Relaxed surfaces of CuBHg2Se4 (I-42m)

Miller indices refer to the conventional cell with roughly a = 5.5 Å, c = 11.7 Å. A slab's termination, or an adsorbate's site, needn't be the most stable one. Unless it was free, the lattice is the bulk crystal's, which may come from another functional.

A (110) slab (6 B, 6 Cu, 12 Hg and 24 Se atoms), relaxed in r2SCAN+rVV10:
48
Lattice="7.8659 0 0 0 11.5503 0 0 0 25.9388" pbc="T T F"
Se 4.813 1.075 7.254
Se 6.986 6.85 7.254
Hg 3.212 2.879 7.649
Hg 0.721 8.654 7.649
Se 1.806 4.623 8.64
Se 2.127 10.399 8.64
Se 5.91 4.444 8.897
Se 5.889 10.219 8.897
B 4.845 0.324 9.048
B 6.954 6.099 9.048
Cu 3.83 5.371 9.563
Cu 0.103 11.146 9.563
Se 4.091 1.03 10.752
Hg 2.308 3.102 10.774
Se 7.708 6.806 10.752
Hg 1.625 8.877 10.774
Hg 6.091 2.936 11.049
Hg 5.707 8.711 11.049
Se 0.237 1.248 11.242
Se 3.696 7.023 11.242
B 0.184 0.115 12.969
Se 2.07 4.626 12.969
Se 5.493 4.691 12.969
Cu 7.702 5.644 12.969
B 3.749 5.89 12.969
Se 1.863 10.401 12.969
Se 6.306 10.466 12.969
Cu 4.097 11.42 12.969
Se 0.237 1.248 14.697
Se 3.696 7.023 14.697
Hg 6.091 2.936 14.89
Hg 5.707 8.711 14.89
Se 4.091 1.03 15.187
Hg 2.308 3.102 15.165
Se 7.708 6.806 15.187
Hg 1.625 8.877 15.165
Cu 3.83 5.371 16.376
Cu 0.103 11.146 16.376
B 4.845 0.324 16.891
B 6.954 6.099 16.891
Se 5.91 4.444 17.042
Se 5.889 10.219 17.042
Se 1.806 4.623 17.299
Se 2.127 10.399 17.299
Hg 3.212 2.879 18.29
Hg 0.721 8.654 18.29
Se 4.813 1.075 18.684
Se 6.986 6.85 18.684

A (101) slab (6 B, 6 Cu, 12 Hg and 24 Se atoms), relaxed in r2SCAN+rVV10:
48
Lattice="5.562 0 0 0 12.8197 0 0 0 29.1738" pbc="T T F"
Se 4.909 4.687 7.677
Se 1.754 10.993 7.845
Cu 5.494 12.304 8.145
Hg 2.935 3.632 8.635
Se 3.595 0.515 8.821
Hg 0.17 9.119 8.812
Se 1.275 6.791 8.855
B 0.023 5.277 9.511
B 2.682 11.62 9.583
Se 1.17 3.67 10.373
Se 3.937 10.132 10.361
Hg 5.459 1.315 10.474
Hg 2.646 7.834 10.847
Se 4.269 5.727 11.084
Se 1.444 12.103 11.203
Cu 2.818 3.981 12.158
Cu 5.542 10.438 12.223
Se 4.412 2.314 12.868
Se 1.489 8.719 13.047
Hg 2.797 0.292 13.242
Hg 5.533 6.515 13.252
Se 1.263 4.35 14.018
Se 3.965 10.814 14.021
B 5.561 2.775 14.554
B 2.78 9.215 14.62
Se 1.184 1.176 15.153
Se 4.044 7.64 15.156
Hg 2.752 5.475 15.922
Hg 0.016 11.698 15.932
Se 4.27 3.271 16.127
Se 1.631 9.676 16.306
Cu 2.761 1.552 16.951
Cu 0.037 8.009 17.016
Se 4.225 12.707 17.97
Se 1.488 6.264 18.09
Hg 5.427 4.156 18.327
Hg 2.678 10.675 18.7
Se 1.156 1.858 18.812
Se 3.951 8.32 18.8
B 5.463 0.37 19.591
B 2.804 6.713 19.663
Se 4.056 5.2 20.319
Hg 2.951 2.871 20.362
Se 0.814 11.475 20.353
Hg 0.154 8.358 20.538
Cu 2.713 12.506 21.029
Se 4.535 0.997 21.329
Se 2.128 7.303 21.497

A (211) slab (5 B, 5 Cu, 10 Hg and 20 Se atoms), relaxed in r2SCAN+rVV10 with the first 13 atoms held:
40
Lattice="6.9872 0 0 0.3458 10.5154 0 0 0 25.9951" pbc="T T F"
Cu 2.56 6.03 11.022
Se 3.841 1.769 11.196
Hg 1.28 2.279 11.63
Se 2.266 8.289 11.933
B 0.346 9.044 12.238
Se 1.627 4.626 12.805
Hg 6.053 5.294 12.846
Se 6.933 0.463 13.018
Cu 4.773 1.544 13.454
Se 6.4 7.799 13.627
Hg 3.839 8.309 14.062
Se 4.48 3.803 14.365
B 2.56 4.559 14.67
Se 4.078 6.994 6.991
Se 2.266 9.708 7.827
Se 4.05 2.625 7.928
B 2.56 7.755 7.932
Hg 2.364 4.364 8.217
Se 1.302 6.525 8.892
Hg 5.541 7.103 9.115
Cu 0.208 0.13 9.167
Se 6.852 2.466 9.406
B 4.872 2.953 9.742
Hg 3.317 10.085 10.175
Se 6.196 9.232 10.531
Se 4.726 4.945 10.563
Hg 1.393 0.962 15.089
Se 3.913 0.128 15.356
Se 2.44 6.508 15.481
Cu 7.132 7.375 15.906
Se 1.496 3.419 16.032
Se 7.005 9.751 16.662
Hg 5.644 3.859 16.783
Hg 4.307 6.865 17.159
B 4.82 0.036 17.257
Cu 3.162 2.688 17.373
Se 6.577 6.053 17.825
Hg 1.992 9.745 18.135
Se 4.989 1.774 18.33
Se 4.35 9.232 18.644
